Relaxed structures from a DFT study of one Au atom on free-standing monolayer 1H-MoS2 with two S vacancies, one in each face and as close as they can be

They can include metastable forms and reference structures, such as a clean host or a free molecule. Learned potentials proposed many of the starting structures, and made any amorphous part.

A slab (AuMo27S52, net moment 1 μB), relaxed in r2SCAN+rVV10:
80
Lattice="14.2758 8.2421 0 -14.2758 8.2421 0 0 0 17" pbc="T T F"
S 4.735 2.734 6.646
S -6.355 5.499 6.641
S -3.17 5.48 6.645
S 3.156 5.462 6.644
S 6.351 5.494 6.639
S -7.968 8.246 6.644
S -4.763 8.249 6.637
S -1.587 8.238 6.642
S 1.584 8.231 6.641
S 4.761 8.235 6.637
S 7.963 8.248 6.645
S -6.342 10.997 6.638
S -3.152 11.016 6.644
S 3.161 11 6.644
S 6.34 10.992 6.642
S 1.52 2.637 6.68
S -4.748 2.745 6.652
S -1.553 2.678 6.671
S -0.004 5.461 6.66
S 9.556 5.518 6.655
S -11.231 8.241 6.679
S 11.22 8.27 6.693
S 0.003 11.001 6.651
S -1.504 13.826 6.693
S 1.543 13.802 6.669
S 4.727 13.75 6.659
Mo -0.011 3.629 8.234
Mo 3.152 3.631 8.209
Mo -6.348 3.666 8.198
Mo -3.169 3.657 8.214
Mo 6.339 3.66 8.193
Mo -7.946 6.415 8.2
Mo -4.762 6.412 8.193
Mo -1.59 6.403 8.202
Mo 1.582 6.396 8.2
Mo 4.753 6.397 8.191
Mo 7.945 6.414 8.197
Mo 11.144 6.435 8.228
Mo -9.555 9.157 8.209
Mo -6.359 9.161 8.191
Mo -3.171 9.169 8.193
Mo 0.001 9.155 8.198
Mo 3.172 9.155 8.193
Mo 6.354 9.154 8.193
Mo 9.543 9.167 8.213
Mo -4.749 11.917 8.197
Mo -1.566 11.925 8.213
Mo 1.583 11.913 8.213
Mo 4.75 11.906 8.201
Mo 3.138 14.66 8.233
Mo -1.498 0.937 8.275
Mo -12.808 9.088 8.263
Mo 0.064 14.721 8.274
S 6.347 5.494 9.745
S 4.761 8.233 9.743
S -4.765 8.25 9.743
S -6.345 10.993 9.745
S -1.592 2.737 9.805
S 1.564 2.693 9.785
S 4.754 2.745 9.755
S -4.766 2.755 9.759
S -6.35 5.501 9.75
S -3.181 5.499 9.757
S -0.003 5.492 9.765
S 3.168 5.477 9.752
S 9.53 5.503 9.758
S -11.16 8.25 9.785
S -7.948 8.248 9.752
S -1.591 8.243 9.75
S 1.588 8.235 9.75
S 7.942 8.244 9.754
S 11.15 8.261 9.781
S -3.165 11 9.754
S 0.002 10.981 9.759
S 3.171 10.981 9.757
S 6.342 10.986 9.75
S 1.575 13.738 9.805
S 4.755 13.736 9.765
S -1.546 13.769 9.779
Au 14.258 8.232 10.363

A slab (AuMo27S52, net moment 1 μB), relaxed in r2SCAN+rVV10:
80
Lattice="14.2758 8.2421 0 -14.2758 8.2421 0 0 0 17" pbc="T T F"
S -4.74 2.763 6.648
S 4.737 2.762 6.647
S -6.356 5.52 6.639
S -3.166 5.497 6.644
S 3.162 5.495 6.644
S 6.354 5.519 6.638
S -7.973 8.269 6.643
S -4.767 8.266 6.637
S -1.588 8.258 6.643
S 1.585 8.257 6.643
S 4.764 8.264 6.637
S 7.97 8.269 6.643
S -6.344 11.017 6.639
S -3.158 11.028 6.645
S 3.157 11.026 6.645
S 6.341 11.017 6.64
S -1.534 2.692 6.666
S 1.528 2.688 6.668
S -9.556 5.536 6.657
S -0.002 5.49 6.66
S 9.555 5.536 6.656
S -11.243 8.28 6.69
S 11.24 8.283 6.691
S -0.001 11.019 6.654
S -1.522 13.827 6.684
S 1.523 13.824 6.681
Mo -6.343 3.686 8.194
Mo -3.161 3.67 8.21
Mo -0.002 3.659 8.235
Mo 3.157 3.667 8.209
Mo 6.34 3.686 8.193
Mo -11.148 6.446 8.23
Mo -7.95 6.437 8.198
Mo -4.762 6.429 8.191
Mo -1.589 6.424 8.202
Mo 1.586 6.423 8.202
Mo 4.759 6.427 8.191
Mo 7.948 6.437 8.197
Mo 11.146 6.448 8.229
Mo -9.558 9.185 8.209
Mo -6.362 9.18 8.191
Mo -3.175 9.183 8.194
Mo -0.001 9.175 8.2
Mo 3.173 9.182 8.194
Mo 6.359 9.18 8.191
Mo 9.555 9.186 8.21
Mo -4.751 11.934 8.199
Mo -1.576 11.936 8.215
Mo 1.575 11.935 8.215
Mo 4.748 11.933 8.199
Mo -1.456 0.946 8.265
Mo 1.452 0.936 8.264
Mo 0.005 14.724 8.278
S -6.352 5.52 9.747
S 6.349 5.519 9.746
S -4.769 8.265 9.744
S 4.767 8.263 9.743
S -6.347 11.012 9.746
S 6.344 11.012 9.747
S -1.58 2.746 9.799
S 1.575 2.742 9.797
S -4.759 2.772 9.755
S 4.756 2.772 9.755
S -9.529 5.522 9.76
S -3.179 5.513 9.754
S -0.001 5.521 9.767
S 3.175 5.51 9.754
S 9.528 5.522 9.76
S -11.172 8.281 9.774
S -7.954 8.269 9.751
S -1.593 8.262 9.752
S 1.591 8.261 9.752
S 7.951 8.269 9.751
S 11.17 8.282 9.774
S -3.172 11.011 9.756
S -0.001 10.999 9.761
S 3.17 11.009 9.757
S -1.563 13.769 9.793
S 1.563 13.766 9.796
Au -0.003 0.007 10.363

A slab (AuMo27S52, net moment 1 μB), relaxed in r2SCAN+rVV10:
80
Lattice="14.2758 8.2421 0 -14.2758 8.2421 0 0 0 17" pbc="T T F"
S 1.636 2.719 6.941
S -1.518 2.961 6.855
S -3.129 5.695 6.899
S 7.779 8.103 6.898
S 10.954 8.075 6.855
S -1.537 13.706 6.941
S -4.542 2.622 7.031
S -6.287 5.445 6.979
S 6.3 5.412 6.969
S -9.49 5.478 6.979
S 3.183 5.474 6.975
S 0.056 5.565 6.966
S -11.117 8.233 6.958
S -7.917 8.201 6.977
S 4.735 8.218 6.981
S -4.75 8.274 6.981
S -1.538 8.322 6.969
S 1.617 8.269 6.973
S -9.51 10.935 6.98
S -6.353 10.948 6.973
S -3.15 10.989 6.975
S 0.05 11.009 6.98
S 3.215 10.997 6.977
S 6.416 10.963 6.979
S -4.792 13.652 6.966
S 1.586 13.752 6.959
Au -0.588 0.338 7.275
Mo -2.656 1.533 8.454
Mo -6.241 3.603 8.517
Mo 3.192 3.631 8.531
Mo 0.115 3.713 8.5
Mo -3.029 3.995 8.504
Mo 7.865 6.323 8.525
Mo -11.105 6.411 8.52
Mo -7.889 6.372 8.53
Mo -4.727 6.445 8.53
Mo 1.622 6.441 8.531
Mo 4.752 6.372 8.536
Mo -1.544 6.511 8.525
Mo 9.301 8.867 8.503
Mo -9.51 9.104 8.537
Mo -6.347 9.14 8.538
Mo 6.331 9.112 8.529
Mo -12.642 9.155 8.504
Mo -3.143 9.182 8.536
Mo 0.047 9.195 8.539
Mo 3.187 9.167 8.538
Mo -7.94 11.845 8.539
Mo -4.768 11.858 8.531
Mo -1.55 11.903 8.531
Mo 1.636 11.925 8.537
Mo 4.812 11.887 8.53
Mo -3.159 14.526 8.499
Mo 0.025 14.612 8.504
S -4.536 2.618 9.971
S 1.599 2.697 10.077
S -1.501 2.861 10.057
S -6.285 5.433 10.073
S 6.309 5.419 10.099
S -9.496 5.482 10.074
S 0.047 5.534 10.069
S 3.177 5.469 10.092
S -3.121 5.661 10.145
S 7.813 8.114 10.145
S 11.048 8.111 10.056
S -11.14 8.225 10.09
S -7.919 8.193 10.093
S 4.744 8.219 10.091
S -4.747 8.265 10.091
S -1.539 8.31 10.099
S 1.616 8.261 10.101
S -9.518 10.936 10.092
S -6.347 10.953 10.101
S -3.148 10.997 10.092
S 0.046 11.016 10.092
S 3.22 11.002 10.093
S 6.427 10.968 10.072
S -4.77 13.676 10.069
S -1.537 13.749 10.077
S 1.582 13.776 10.09
